Relaxed structures: BiTeCl on SnSe2

In the stack, the two sheets are strained by up to about 3% to share a cell.

The stack (Bi7Cl7Se18Sn9Te7), relaxed in r2SCAN+rVV10:
48
Lattice="11.3491 0 0 -5.6745 9.8286 0 0 0 23.8484" pbc="T T F"
Se -0.004 2.189 6.983
Se 3.784 2.183 6.99
Se 7.564 2.187 6.991
Se -1.89 5.463 6.988
Se 1.889 5.457 6.988
Se 5.673 5.455 6.986
Se -3.778 8.738 6.979
Se 0.005 8.736 6.989
Se 3.78 8.734 6.981
Sn -0.001 0.001 8.565
Sn 3.783 0 8.579
Sn 7.565 -0.001 8.581
Sn -1.892 3.277 8.583
Sn 1.891 3.277 8.581
Sn 5.675 3.276 8.588
Sn -3.781 6.552 8.574
Sn 0 6.552 8.584
Sn 3.782 6.551 8.576
Se 5.687 7.645 10.148
Se 1.875 1.099 10.159
Se 5.671 1.093 10.178
Se 9.45 1.078 10.163
Se -0.007 4.368 10.178
Se 3.787 4.367 10.176
Se 7.573 4.372 10.175
Se 1.899 7.634 10.173
Se -1.888 7.659 10.17
Cl 2.758 0.629 13.498
Cl 10.048 2.058 13.492
Cl 5.98 3.443 13.475
Cl 1.931 4.851 13.475
Cl -2.125 6.241 13.483
Cl 5.159 7.658 13.516
Cl 1.119 9.07 13.478
Bi 0.309 0.172 15.087
Bi 7.603 1.574 15.078
Bi 3.554 2.981 15.077
Bi -0.5 4.383 15.076
Bi 6.797 5.782 15.081
Bi 2.738 7.189 15.08
Bi -1.309 8.595 15.079
Te 5.175 1.106 16.825
Te 1.122 2.51 16.828
Te 8.416 3.914 16.827
Te 4.362 5.317 16.827
Te 0.309 6.722 16.83
Te -3.743 8.126 16.826
Te 3.552 9.532 16.827
